Relaxed surfaces of ScNiCu (Imma)

Miller indices refer to the conventional cell with roughly a = 4.9 Å, b = 4.9 Å, c = 7.0 Å. A slab's termination, or an adsorbate's site, needn't be the most stable one. Unless it was free, the lattice is the bulk crystal's, which may come from another functional.

A (101) slab (16 Cu, 16 Ni and 16 Sc atoms), relaxed in r2SCAN with the first 22 atoms held:
48
Lattice="4.9906 0 0 0 8.4647 0 0 0 30.8343" pbc="T T F"
Cu 3.743 2.145 11.939
Cu 1.248 6.377 11.939
Sc 1.248 0.747 12.445
Sc 3.743 4.98 12.445
Cu 3.743 0.743 13.931
Ni 0 2.859 13.931
Ni 2.495 2.859 13.931
Cu 1.248 4.976 13.931
Ni 0 7.092 13.931
Ni 2.495 7.092 13.931
Sc 1.248 0.739 15.417
Sc 3.743 4.971 15.417
Cu 1.248 3.574 15.923
Cu 3.743 7.807 15.923
Sc 3.743 2.177 16.429
Sc 1.248 6.409 16.429
Ni 0 0.057 17.915
Ni 2.495 0.057 17.915
Cu 1.248 2.173 17.915
Ni 0 4.289 17.915
Ni 2.495 4.289 17.915
Cu 3.743 6.405 17.915
Sc 3.743 2.055 7.701
Cu 1.248 0.923 7.996
Cu 3.743 4.788 7.991
Sc 1.248 4.082 8.287
Sc 3.743 7.42 8.37
Cu 1.248 7.747 9.862
Ni 2.499 1.382 9.963
Ni 4.986 1.382 9.963
Cu 3.743 3.515 9.983
Ni 2.5 5.661 9.984
Ni 4.986 5.661 9.984
Sc 1.248 3.504 11.313
Sc 3.743 7.81 11.336
Sc 3.743 2.072 19.41
Sc 1.248 6.518 19.427
Cu 1.248 0.749 19.909
Cu 3.743 5.014 19.88
Sc 1.248 3.661 20.294
Sc 3.743 7.856 20.911
Ni 0.019 1.699 21.738
Ni 2.476 1.699 21.738
Ni 0.079 5.706 21.761
Ni 2.417 5.706 21.761
Cu 1.248 7.883 21.934
Cu 3.743 3.69 21.957
Sc 1.248 3.673 23.165

A (101) slab (8 Cu, 8 Ni and 8 Sc atoms), relaxed in r2SCAN with the first 8 atoms held:
24
Lattice="4.9132 0 0 2.3785 4.2991 0 0 0 29.3483" pbc="T T F"
Cu 6.078 2.135 11.939
Sc 3.636 0.695 12.445
Ni 1.183 0.697 13.931
Cu 2.372 2.847 13.931
Ni 4.829 2.847 13.931
Sc 3.643 0.699 15.417
Cu 3.579 3.559 15.923
Sc 6.05 2.119 16.429
Sc 1.221 2.168 7.495
Cu 3.681 0.722 7.917
Sc 3.637 3.593 8.606
Ni 2.401 1.43 9.917
Cu 4.868 1.422 9.94
Ni 6.059 3.559 9.917
Sc 3.608 3.575 11.503
Ni 3.584 2.115 17.892
Cu 4.76 4.255 17.925
Ni 7.232 4.261 17.892
Sc 6.041 2.113 19.406
Cu 3.624 0.688 19.855
Sc 3.522 3.525 20.669
Ni 2.249 1.37 21.666
Ni 5.934 3.455 21.666
Cu 4.754 1.354 21.855

A (110) slab (16 Cu, 16 Ni and 16 Sc atoms), relaxed in r2SCAN:
48
Lattice="6.9229 0 0 0 6.9735 0 0 0 28.843" pbc="T T F"
Sc 4.39 2.635 7.718
Cu 1.835 1.996 8.384
Cu 5.073 5.225 8.373
Ni 6.811 3.335 8.533
Ni 3.727 0.206 8.555
Sc 2.183 4.847 8.741
Sc 6.284 0.717 9.103
Cu 1.772 0.17 10.093
Ni 6.906 5.31 10.087
Ni 3.461 1.929 10.162
Cu 5.125 3.624 10.16
Sc 0.935 2.828 10.856
Sc 4.293 6.193 10.883
Ni 0.007 0.154 11.804
Cu 5.225 1.888 11.816
Cu 1.75 5.385 11.781
Ni 3.486 3.634 11.905
Sc 2.579 1.079 12.686
Sc 6.038 4.543 12.703
Cu 5.194 0.191 13.541
Ni 0.014 1.925 13.549
Cu 1.705 3.707 13.551
Ni 3.436 5.46 13.566
Sc 4.344 2.843 14.436
Sc 0.883 6.341 14.407
Ni 3.475 0.284 15.294
Cu 1.733 2.019 15.302
Ni 6.897 3.724 15.277
Cu 5.167 5.477 15.292
Sc 2.576 4.64 16.14
Sc 6.041 1.13 16.157
Ni 0.024 5.55 16.938
Cu 1.764 0.322 17.027
Ni 3.468 2.056 17.039
Cu 5.212 3.798 17.062
Sc 0.831 2.991 17.96
Sc 4.397 6.355 17.987
Ni 0 0.281 18.681
Cu 1.664 5.559 18.683
Cu 5.233 2.04 18.75
Ni 3.444 3.874 18.756
Sc 2.822 1.493 19.74
Sc 5.644 4.336 20.102
Ni 0.266 2.003 20.288
Ni 3.35 5.848 20.309
Cu 5.297 0.213 20.459
Cu 1.611 3.958 20.47
Sc 0.928 6.549 21.125

A (011) slab (8 Cu, 8 Ni and 8 Sc atoms), relaxed in r2SCAN with the first 8 atoms held:
24
Lattice="4.8707 0 0 -2.4354 4.2671 0 0 0 29.5674" pbc="T T F"
Ni 2.435 1.57 11.996
Sc 0 3.012 12.494
Cu 1.218 0.895 14.021
Cu 3.653 0.895 14.021
Ni 2.435 3.029 14.021
Sc 0 3.045 15.547
Ni 0 0.221 16.045
Sc 2.435 1.664 16.543
Sc 2.435 1.496 7.362
Ni 0 2.937 7.963
Sc 0 0.097 8.504
Ni 2.435 0.13 9.952
Cu -1.226 2.246 9.962
Cu 1.226 2.246 9.962
Sc 0 0.129 11.519
Ni 0 1.682 18.06
Cu -1.22 3.823 18.077
Cu 1.22 3.823 18.077
Sc 2.435 1.723 19.583
Ni 0 3.114 20.066
Sc 0 0.363 20.759
Ni 2.435 0.427 21.837
Cu -1.234 2.515 22.033
Cu 1.234 2.515 22.033

A (211) slab (20 Cu, 20 Ni and 20 Sc atoms), relaxed in r2SCAN:
60
Lattice="4.9132 0 0 -0.2277 16.4128 0 0 0 25.3343" pbc="T T F"
Ni 3.664 1.906 7.896
Sc 3.53 6.312 8.246
Sc 0.966 14.469 8.268
Cu 0.004 3.857 8.513
Cu 1.104 7.962 8.513
Cu 3.419 16.035 8.458
Sc 1.209 1.26 8.609
Cu 2.283 11.959 8.604
Ni 2.548 3.861 8.707
Sc 3.571 9.483 8.679
Ni -0.05 11.948 8.792
Ni 1.144 5.69 9.57
Ni 3.483 13.81 9.574
Sc 3.629 1.87 10.326
Sc 1.043 10.086 10.409
Ni 4.723 7.558 10.522
Ni 2.149 15.664 10.514
Cu 4.648 15.71 10.54
Cu 1.135 3.416 10.57
Cu 2.318 7.568 10.557
Cu 3.446 11.599 10.653
Sc 3.603 4.927 10.845
Sc 1.006 13.11 10.894
Ni 1.163 1.173 11.56
Ni 3.488 9.403 11.638
Sc 1.084 5.705 12.358
Sc 3.408 13.899 12.427
Cu 2.345 3.063 12.625
Ni 4.808 3.068 12.626
Cu 3.508 7.173 12.667
Ni 2.207 11.277 12.708
Cu 4.67 11.282 12.71
Cu 0.937 15.379 12.667
Sc 3.607 0.446 12.908
Sc 1.018 8.64 12.976
Ni 3.527 4.943 13.697
Ni 0.939 13.172 13.774
Sc 1.096 1.235 14.44
Sc 3.412 9.418 14.49
Cu 3.569 2.747 14.681
Ni 2.292 6.787 14.813
Cu 4.697 6.777 14.777
Cu 0.967 10.929 14.764
Cu 2.139 15.048 14.795
Ni 4.638 15.094 14.821
Sc 1.059 4.259 14.925
Sc 3.386 12.475 15.008
Ni 3.533 0.535 15.76
Ni 0.958 8.655 15.764
Ni 2.152 2.397 16.542
Ni 4.467 10.484 16.627
Cu 4.733 2.387 16.73
Sc 3.444 4.862 16.655
Sc 0.893 13.085 16.725
Cu 0.998 6.384 16.821
Cu 2.098 10.488 16.822
Cu 3.368 14.722 16.876
Sc 3.485 8.033 17.088
Sc 0.908 16.289 17.066
Ni 3.351 12.439 17.438

A (103) slab (20 Cu, 20 Ni and 20 Sc atoms), relaxed in r2SCAN:
60
Lattice="8.4609 0 0 -2.9437 9.5373 0 0 0 25.3272" pbc="T T F"
Cu 3.521 7.622 7.605
Sc 0.753 4.15 8.343
Sc -0.768 8.903 8.328
Sc 3.837 4.991 8.419
Sc 5.21 0.405 8.472
Cu 2.93 2.216 8.54
Cu 1.427 6.969 8.485
Ni 6.35 4.463 8.744
Ni 5.564 7.014 8.684
Ni 4.867 9.269 8.693
Ni 7.022 2.277 8.755
Cu 0.733 1.527 9.515
Cu -0.745 6.305 9.505
Sc 3.395 7.565 10.274
Sc 4.881 2.823 10.359
Ni 2.85 0.841 10.534
Ni 2.082 3.293 10.544
Ni 1.354 5.618 10.541
Ni 0.614 8.047 10.534
Cu 7.084 0.865 10.643
Cu 5.604 5.663 10.636
Sc -0.757 3.685 10.876
Sc -2.233 8.448 10.881
Cu 4.959 0.217 11.577
Cu 3.479 4.999 11.577
Sc 0.758 1.541 12.394
Sc -0.731 6.301 12.424
Ni 6.351 1.96 12.664
Cu 1.386 4.351 12.669
Ni 5.612 4.35 12.661
Ni 4.879 6.729 12.664
Cu -0.088 9.107 12.658
Ni 4.147 9.108 12.666
Sc 3.484 2.379 12.933
Sc 2.029 7.157 12.903
Cu -0.717 3.704 13.75
Cu -2.181 8.459 13.75
Sc 3.532 5.01 14.447
Sc 4.999 0.235 14.451
Cu 5.619 3.056 14.684
Cu 4.155 7.795 14.691
Ni 2.16 0.628 14.783
Ni 1.392 3.08 14.793
Ni 0.684 5.411 14.793
Ni -0.056 7.84 14.786
Sc 7.821 1.098 14.968
Sc 6.364 5.893 15.053
Cu 3.509 2.394 15.812
Cu 2.043 7.153 15.822
Ni 5.68 1.644 16.572
Ni 4.892 4.189 16.634
Ni 4.195 6.444 16.644
Ni 3.409 8.995 16.584
Cu 1.312 1.704 16.787
Cu -0.129 6.489 16.843
Sc -0.968 3.515 16.855
Sc -2.539 8.467 16.908
Sc 2.067 4.555 16.999
Sc 0.546 9.308 16.984
Cu 6.238 5.836 17.722

A (001) slab (20 Cu, 20 Ni and 20 Sc atoms), relaxed in r2SCAN with the first 34 atoms held:
60
Lattice="4.9906 0 0 0 9.7414 0 0 0 32.2074" pbc="T T F"
Cu 1.248 1.218 11.763
Cu 1.248 3.653 11.763
Cu 1.248 6.088 11.763
Cu 1.248 8.524 11.763
Sc 3.743 0 12.615
Sc 3.743 4.871 12.615
Ni 0 2.435 13.494
Ni 2.495 2.435 13.494
Ni 0 7.306 13.494
Ni 2.495 7.306 13.494
Sc 1.248 0 14.373
Sc 1.248 4.871 14.373
Cu 3.743 1.218 15.225
Cu 3.743 3.653 15.225
Cu 3.743 6.088 15.225
Cu 3.743 8.524 15.225
Sc 1.248 2.435 16.076
Sc 1.248 7.306 16.076
Ni 0 0 16.955
Ni 2.495 0 16.955
Ni 0 4.871 16.955
Ni 2.495 4.871 16.955
Sc 3.743 2.435 17.834
Sc 3.743 7.306 17.834
Cu 1.248 1.218 18.686
Cu 1.248 3.653 18.686
Cu 1.248 6.088 18.686
Cu 1.248 8.524 18.686
Sc 3.743 0 19.538
Sc 3.743 4.871 19.538
Ni 0 2.435 20.417
Ni 2.495 2.435 20.417
Ni 0 7.306 20.417
Ni 2.495 7.306 20.417
Sc 1.248 0.001 7.817
Cu 3.743 1.269 8.366
Cu 3.743 3.643 8.392
Cu 3.743 6.098 8.393
Cu 3.743 8.473 8.366
Sc 1.248 2.854 9.016
Sc 1.248 6.889 9.016
Ni 0.021 0 10.043
Ni 2.474 0 10.043
Ni 2.537 4.871 10.1
Ni 4.949 4.871 10.1
Sc 3.743 2.38 10.864
Sc 3.743 7.361 10.864
Sc 1.248 5.032 21.369
Sc 1.248 9.58 21.37
Cu 3.743 1.224 22.08
Cu 3.743 3.646 22.079
Cu 3.743 6.103 22.219
Cu 3.743 8.509 22.219
Sc 1.248 2.435 22.861
Sc 1.248 7.305 23.445
Ni 0.072 0.197 23.745
Ni 2.423 0.197 23.745
Ni 0.072 4.673 23.744
Ni 2.423 4.673 23.744
Sc 3.743 2.436 24.666

A (121) slab (20 Cu, 20 Ni and 20 Sc atoms), relaxed in r2SCAN:
60
Lattice="8.4609 0 0 -2.8455 9.4054 0 0 0 25.4735" pbc="T T F"
Cu 6.35 1.863 7.635
Sc 2.131 0.581 8.26
Sc 0.689 5.202 8.268
Ni -0.05 2.414 8.6
Cu 4.225 2.512 8.568
Sc 6.181 4.477 8.578
Ni -1.541 7.127 8.65
Cu 2.803 7.18 8.607
Sc 4.852 9.034 8.61
Ni 4.927 0.245 8.732
Ni 3.485 4.973 8.797
Cu 0.696 7.829 9.539
Cu 2.142 3.115 9.557
Sc 6.45 1.851 10.311
Sc 5.003 6.537 10.377
Ni 0.812 1.371 10.609
Cu 0.065 3.755 10.618
Ni -0.626 6.064 10.599
Ni 2.867 8.444 10.644
Cu -1.365 8.462 10.628
Ni 4.3 3.722 10.655
Sc 3.607 0.99 10.908
Sc 2.169 5.699 10.897
Cu 6.423 4.374 11.655
Cu 4.997 9.084 11.654
Sc 2.195 3.073 12.465
Sc 0.763 7.766 12.452
Ni 1.524 0.301 12.739
Cu 5.751 0.3 12.731
Ni 5.04 2.648 12.737
Ni 0.095 4.996 12.735
Cu 4.329 4.997 12.743
Ni 3.617 7.351 12.737
Sc -0.576 2.224 13.009
Sc -1.989 6.936 13.021
Cu 3.657 0.923 13.818
Cu 2.238 5.619 13.82
Sc 6.473 4.306 14.565
Sc 5.065 9.003 14.576
Ni 5.781 1.575 14.819
Cu 0.139 6.24 14.846
Ni 4.367 6.258 14.83
Cu 1.554 1.542 14.855
Ni 0.807 3.926 14.865
Ni -0.6 8.638 14.874
Sc 2.232 8.165 15.097
Sc 3.63 3.445 15.162
Cu -0.522 2.182 15.916
Cu -1.923 6.873 15.934
Ni 6.595 0.324 16.677
Ni 5.153 5.052 16.741
Ni 0.315 7.575 16.824
Sc 3.899 0.819 16.896
Cu 5.855 2.785 16.905
Ni 1.67 2.883 16.873
Sc 2.382 5.668 16.863
Cu 4.431 7.522 16.866
Sc 0.93 0.095 17.206
Sc -0.512 4.716 17.214
Cu 3.73 3.434 17.838

A (013) slab (20 Cu, 20 Ni and 20 Sc atoms), relaxed in r2SCAN:
60
Lattice="8.5996 0 0 2.7587 9.3426 0 0 0 25.3728" pbc="T T F"
Ni 4.999 8.699 7.885
Sc 6.402 0.368 8.199
Sc 7.926 5.543 8.202
Cu 0.647 1.043 8.565
Sc 3.496 1.542 8.636
Cu 1.35 3.461 8.595
Ni 5.567 3.455 8.617
Cu 2.092 5.679 8.621
Sc 4.898 6.15 8.639
Cu 2.792 8.083 8.589
Ni 7.091 8.054 8.574
Ni 7.838 2.747 9.566
Ni 9.299 7.417 9.606
Sc 3.633 4.015 10.337
Sc 5.015 8.676 10.338
Ni 1.474 2.113 10.568
Cu 5.738 2.084 10.55
Cu 6.463 4.471 10.571
Ni 2.897 6.753 10.602
Cu 7.154 6.759 10.616
Cu 7.838 9.123 10.604
Sc 7.916 0.231 10.866
Sc 9.301 4.842 10.86
Ni 3.625 1.473 11.615
Ni 5.029 6.128 11.651
Sc 7.914 2.747 12.407
Sc 9.317 7.402 12.384
Cu 1.5 0.835 12.671
Ni 5.804 0.843 12.677
Cu 2.203 3.158 12.686
Cu 2.906 5.482 12.701
Ni 7.202 5.474 12.696
Cu 3.582 7.83 12.686
Sc 5.091 3.57 12.966
Sc 6.447 8.257 12.989
Ni 7.976 0.189 13.722
Ni 9.38 4.844 13.758
Sc 3.704 1.475 14.513
Sc 5.089 6.086 14.507
Cu 6.543 1.846 14.802
Ni 2.932 4.204 14.805
Cu 7.268 4.233 14.822
Cu 7.926 6.537 14.768
Ni 4.267 8.907 14.771
Cu 8.61 8.9 14.757
Sc 0.773 2.302 15.036
Sc 2.15 6.983 15.035
Ni 5.168 3.57 15.807
Ni 6.464 8.243 15.766
Sc 8.107 0.167 16.733
Sc 9.509 4.775 16.737
Cu 2.313 0.638 16.752
Cu 3.056 2.856 16.778
Ni 7.438 2.862 16.755
Cu 3.758 5.274 16.808
Cu 4.373 7.577 16.784
Ni 8.673 7.606 16.799
Sc 5.08 0.774 17.171
Sc 6.603 5.949 17.174
Ni 2.165 6.96 17.488

A (100) slab (10 Cu, 10 Ni and 10 Sc atoms), relaxed in r2SCAN with the first 12 atoms held:
30
Lattice="4.9906 0 0 0 6.9229 0 0 0 25.8591" pbc="T T F"
Cu 1.248 1.731 11.103
Cu 3.743 5.192 11.103
Ni 0 0 12.321
Ni 2.495 0 12.321
Sc 3.743 2.582 12.321
Sc 1.248 4.341 12.321
Cu 1.248 1.731 13.538
Cu 3.743 5.192 13.538
Sc 3.743 0.879 14.756
Ni 0 3.461 14.756
Ni 2.495 3.461 14.756
Sc 1.248 6.044 14.756
Sc 3.743 2.403 7.531
Sc 1.248 4.52 7.531
Ni 0 0 7.853
Ni 2.495 0 7.853
Cu 1.248 1.888 8.535
Cu 3.743 5.035 8.535
Ni 0 3.461 9.873
Ni 2.495 3.461 9.873
Sc 3.743 0.86 9.973
Sc 1.248 6.063 9.973
Cu 1.248 1.801 15.991
Cu 3.743 5.122 15.991
Ni 0 0 17.022
Ni 2.495 0 17.022
Sc 3.743 2.449 17.335
Sc 1.248 4.474 17.335
Cu 1.248 1.737 18.342
Cu 3.743 5.186 18.342

A (112) slab (10 Cu, 10 Ni and 10 Sc atoms), relaxed in r2SCAN with the first 12 atoms held:
30
Lattice="4.9132 0 0 0.1204 6.9725 0 0 0 25.9624" pbc="T T F"
Cu 0.054 0.126 11.144
Ni 2.57 3.613 11.144
Sc 2.525 1.019 12.382
Sc 0.117 2.762 12.362
Cu 1.381 5.377 12.372
Ni 3.838 5.377 12.372
Ni 0.072 0.168 13.6
Cu 2.588 3.655 13.6
Ni 1.339 1.933 14.828
Cu 3.795 1.933 14.828
Sc 0.146 4.547 14.838
Sc 2.652 6.29 14.818
Sc 2.543 0.761 7.536
Sc 0.102 2.784 7.575
Cu 1.354 5.322 7.694
Ni 3.834 5.327 7.866
Ni 0.079 0.261 8.541
Cu 2.544 3.461 8.591
Ni 1.308 1.858 9.909
Cu 3.761 1.852 9.919
Sc 0.111 4.457 9.998
Sc 2.625 6.189 9.989
Cu 0.108 0.205 16.012
Ni 2.576 3.671 16.064
Ni 3.855 5.456 17.125
Sc 0.152 2.878 17.318
Cu 1.392 5.445 17.261
Sc 2.568 0.938 17.474
Ni 0.07 0.452 18.3
Cu 2.644 3.614 18.398

A (031) slab (28 Cu, 28 Ni and 28 Sc atoms), relaxed in r2SCAN:
84
Lattice="4.8707 0 0 0 21.36 0 0 0 26.2225" pbc="T T F"
Ni 0 0.449 7.785
Sc 2.435 16.058 7.795
Sc 0 5.396 7.869
Cu 1.209 2.642 8.379
Cu 3.662 2.642 8.379
Cu 1.233 13.341 8.385
Cu 3.638 13.341 8.385
Ni 2.435 18.778 8.398
Ni 0 8.064 8.49
Sc 2.435 0.081 8.791
Sc 0 10.725 8.769
Sc 2.435 8.758 9.029
Sc 0 19.516 8.998
Ni 0 15.261 9.076
Ni 2.435 4.519 9.184
Ni 2.435 11.689 9.715
Ni 0 1.212 9.934
Cu 1.223 17.203 9.894
Cu 3.648 17.203 9.894
Cu 1.223 6.471 9.983
Cu 3.648 6.471 9.983
Sc 0 3.98 10.545
Sc 2.435 14.671 10.465
Ni 2.435 19.197 10.711
Ni 0 8.443 10.776
Sc 0 12.974 10.821
Sc 2.435 2.339 10.931
Cu 1.22 10.43 11.416
Cu 3.651 10.43 11.416
Ni 0 15.842 11.494
Cu 1.216 21.155 11.49
Cu 3.655 21.155 11.49
Ni 2.435 5.136 11.623
Sc 0 18.667 12.033
Sc 2.435 7.962 12.082
Ni 2.435 12.42 12.185
Ni 0 1.753 12.331
Sc 2.435 16.98 12.49
Sc 0 6.295 12.581
Cu 1.215 14.399 13.039
Cu 3.655 14.399 13.039
Ni 0 9.063 13.111
Ni 2.435 19.743 13.111
Cu 1.215 3.728 13.184
Cu 3.655 3.728 13.184
Sc 0 11.832 13.642
Sc 2.435 1.147 13.732
Ni 0 16.374 13.891
Ni 2.435 5.707 14.038
Sc 2.435 10.165 14.141
Sc 0 20.82 14.19
Ni 2.435 12.99 14.599
Ni 0 2.285 14.729
Cu 1.216 18.331 14.733
Cu 3.655 18.331 14.733
Cu 1.22 7.697 14.807
Cu 3.651 7.697 14.807
Sc 2.435 15.787 15.292
Sc 0 5.153 15.402
Ni 0 9.684 15.446
Ni 2.435 20.29 15.511
Sc 0 14.146 15.677
Sc 2.435 3.456 15.758
Cu 1.223 11.656 16.24
Cu 3.648 11.656 16.24
Cu 1.223 0.924 16.329
Cu 3.648 0.924 16.329
Ni 0 16.915 16.289
Ni 2.435 6.438 16.508
Ni 2.435 13.608 17.039
Ni 0 2.866 17.147
Sc 2.435 9.369 17.193
Sc 0 19.971 17.224
Sc 2.435 18.046 17.432
Sc 0 7.402 17.453
Ni 0 10.063 17.732
Cu 1.233 4.786 17.838
Cu 3.638 4.786 17.838
Cu 1.209 15.485 17.843
Cu 3.662 15.485 17.843
Ni 2.435 20.709 17.824
Sc 2.435 2.069 18.428
Sc 0 12.73 18.354
Ni 0 17.677 18.438

A (010) slab (10 Cu, 10 Ni and 10 Sc atoms), relaxed in r2SCAN:
30
Lattice="4.8707 0 0 0 6.9229 0 0 0 27.3766" pbc="T T F"
Ni 0 0.289 7.81
Sc 0 2.703 8.627
Sc 2.435 0.815 8.679
Cu 1.235 5.2 8.838
Cu 3.636 5.2 8.838
Ni 2.435 3.347 9.837
Ni 0 6.875 10.042
Cu 1.218 1.704 11.186
Cu 3.653 1.704 11.186
Sc 0 4.283 11.195
Sc 2.435 6.025 11.242
Ni 2.435 3.441 12.421
Ni 0 6.913 12.464
Sc 2.435 0.881 13.688
Sc 0 2.557 13.688
Cu 1.216 5.162 13.688
Cu 3.654 5.162 13.688
Ni 0 6.913 14.912
Ni 2.435 3.441 14.956
Sc 2.435 6.025 16.135
Cu 1.218 1.704 16.19
Cu 3.653 1.704 16.19
Sc 0 4.283 16.181
Ni 0 6.875 17.334
Ni 2.435 3.347 17.539
Cu 1.235 5.2 18.539
Cu 3.636 5.2 18.539
Sc 2.435 0.815 18.697
Sc 0 2.703 18.75
Ni 0 0.289 19.567
